Relaxed crystal structures

CrFeP2 (Pmn21), relaxed in r2SCAN:
{"group": "Pmn2_1", "cell": {"a": 3.248, "b": 5.192, "c": 5.855}, "sites": [["Cr", "2a", 0, 0.7552, 0.197], ["Fe", "2a", 0, 0.2521, 0.3005], ["P", "2a", 0, 0.9331, 0.5708], ["P", "2a", 0, 0.4436, 0.9237]]}
